Relaxed structures: TiN(001) on HfO2(001) (tetragonal zirconia structure)

The metal film is strained to fit the substrate, and the learned potential PET-MAD placed it. DFT then relaxed the substrate's upper half and the film's two nearest planes, with the rest of the film rigid.

The substrate's slab alone (20 Hf and 40 O atoms), relaxed in r2SCAN+rVV10:
60
Lattice="3.5686 7.1372 0 -7.1372 3.5686 0 0 0 29.6406" pbc="T T F"
O -5.413 3.571 5.5
O -1.844 3.571 5.5
O 1.724 3.571 5.5
O -1.844 7.14 5.5
O 1.724 7.14 5.5
Hf -3.631 3.571 6.439
Hf -0.062 3.571 6.439
Hf -3.631 7.139 6.439
Hf -0.063 7.139 6.439
Hf 3.506 7.139 6.439
O -0.059 1.786 7.373
O -3.628 5.355 7.373
O -0.059 5.355 7.373
O -3.628 8.924 7.373
O -0.059 8.924 7.373
O -5.396 3.57 8.092
O -1.828 3.57 8.092
O 1.741 3.57 8.092
O -1.828 7.139 8.092
O 1.741 7.139 8.092
Hf -1.78 1.786 9.068
Hf -5.349 5.355 9.068
Hf -1.78 5.355 9.068
Hf 1.788 5.355 9.068
Hf -1.78 8.923 9.068
O -3.569 1.784 10.091
O 0 1.784 10.091
O -3.569 5.353 10.091
O 0 5.353 10.091
O -3.569 8.921 10.091
O -5.358 3.573 10.719
O -1.788 3.573 10.713
O 1.779 3.57 10.718
O -1.788 7.143 10.713
O 1.778 7.137 10.716
Hf 0 0.013 11.701
Hf -3.563 3.584 11.7
Hf 0.001 3.58 11.703
Hf -3.563 7.151 11.7
Hf 0.001 7.151 11.705
O -0.126 1.794 12.655
O -3.651 5.366 12.659
O -0.102 5.362 12.661
O -3.671 8.934 12.663
O -0.096 8.938 12.664
O -5.475 3.592 13.418
O -1.898 3.584 13.416
O 1.663 3.573 13.416
O 1.665 7.146 13.416
O -1.891 7.154 13.407
Hf -1.871 1.797 14.334
Hf -5.438 5.368 14.35
Hf -1.861 5.368 14.333
Hf 1.706 5.363 14.336
Hf -1.865 8.939 14.333
O -0.088 1.796 15.271
O -3.65 5.372 15.271
O -0.081 5.368 15.27
O -3.65 8.932 15.268
O -0.09 8.942 15.271

The substrate's slab alone (20 Hf and 40 O atoms), relaxed in r2SCAN+rVV10:
60
Lattice="3.5686 7.1372 0 -7.1372 3.5686 0 0 0 29.6406" pbc="T T F"
O -5.413 3.571 5.5
O -1.844 3.571 5.5
O 1.724 3.571 5.5
O -1.844 7.14 5.5
O 1.724 7.14 5.5
Hf -3.631 3.571 6.439
Hf -0.062 3.571 6.439
Hf -3.631 7.139 6.439
Hf -0.063 7.139 6.439
Hf 3.506 7.139 6.439
O -0.059 1.786 7.373
O -3.628 5.355 7.373
O -0.059 5.355 7.373
O -3.628 8.924 7.373
O -0.059 8.924 7.373
O -5.396 3.57 8.092
O -1.828 3.57 8.092
O 1.741 3.57 8.092
O -1.828 7.139 8.092
O 1.741 7.139 8.092
Hf -1.78 1.786 9.068
Hf -5.349 5.355 9.068
Hf -1.78 5.355 9.068
Hf 1.788 5.355 9.068
Hf -1.78 8.923 9.068
O -3.569 1.784 10.091
O 0 1.784 10.091
O -3.569 5.353 10.091
O 0 5.353 10.091
O -3.569 8.921 10.091
O -5.353 3.568 10.707
O -1.785 3.568 10.707
O 1.784 3.568 10.707
O -1.785 7.136 10.707
O 1.784 7.136 10.707
Hf -3.566 3.564 11.695
Hf 0.002 3.564 11.695
Hf -3.566 7.133 11.695
Hf 0.002 7.133 11.695
Hf -3.566 10.701 11.695
O -0.025 1.78 12.659
O -3.594 5.348 12.659
O -0.025 5.348 12.659
O -3.594 8.917 12.659
O -0.025 8.917 12.659
O -5.393 3.564 13.403
O -1.825 3.564 13.403
O 1.744 3.564 13.403
O -1.825 7.132 13.403
O 1.744 7.132 13.403
Hf -1.835 1.779 14.329
Hf -5.404 5.348 14.329
Hf -1.836 5.348 14.329
Hf 1.733 5.348 14.329
Hf -1.836 8.917 14.329
O -0.048 1.779 15.264
O -3.617 5.348 15.264
O -0.048 5.348 15.264
O -3.617 8.917 15.264
O -0.048 8.917 15.264

The strained film alone (32 N and 32 Ti atoms), relaxed in r2SCAN+rVV10:
64
Lattice="3.5686 7.1372 0 -7.1372 3.5686 0 0 0 29.6406" pbc="T T F"
N -0.442 1.743 17.216
N -4.01 3.527 17.216
N -1.334 4.419 17.216
N 1.342 5.312 17.216
N -4.903 6.204 17.216
N -2.226 7.096 17.216
N 0.45 7.988 17.216
N -3.118 9.772 17.216
Ti -2.226 2.635 17.415
Ti 0.45 3.527 17.415
Ti -5.795 4.419 17.415
Ti -3.118 5.312 17.415
Ti -0.442 6.204 17.415
Ti 2.235 7.096 17.415
Ti -4.01 7.988 17.415
Ti -1.334 8.88 17.415
Ti -0.442 1.743 19.44
Ti -4.01 3.527 19.44
Ti -1.334 4.42 19.44
Ti 1.343 5.312 19.44
Ti -4.902 6.204 19.44
Ti -2.226 7.096 19.44
Ti 0.45 7.988 19.44
Ti -3.118 9.773 19.44
N -2.226 2.635 19.512
N 0.45 3.527 19.512
N -5.795 4.419 19.512
N -3.118 5.312 19.512
N -0.442 6.204 19.512
N 2.235 7.096 19.512
N -4.01 7.988 19.512
N -1.334 8.88 19.512
N -0.442 1.743 21.7
Ti -2.226 2.635 21.7
N -4.01 3.527 21.7
Ti 0.45 3.527 21.7
Ti -5.795 4.42 21.7
N -1.334 4.42 21.7
Ti -3.118 5.312 21.7
N 1.343 5.312 21.7
N -4.902 6.204 21.7
Ti -0.442 6.204 21.7
N -2.226 7.096 21.7
Ti 2.235 7.096 21.7
Ti -4.01 7.988 21.7
N 0.45 7.988 21.7
Ti -1.334 8.88 21.7
N -3.118 9.772 21.7
Ti -0.442 1.743 23.812
N -2.226 2.635 23.812
Ti -4.01 3.527 23.812
N 0.45 3.527 23.812
N -5.795 4.42 23.812
Ti -1.334 4.42 23.812
N -3.118 5.312 23.812
Ti 1.343 5.312 23.812
Ti -4.902 6.204 23.812
N -0.442 6.204 23.812
Ti -2.226 7.096 23.812
N 2.235 7.096 23.812
N -4.01 7.988 23.812
Ti 0.45 7.988 23.812
N -1.334 8.88 23.812
Ti -3.118 9.772 23.812
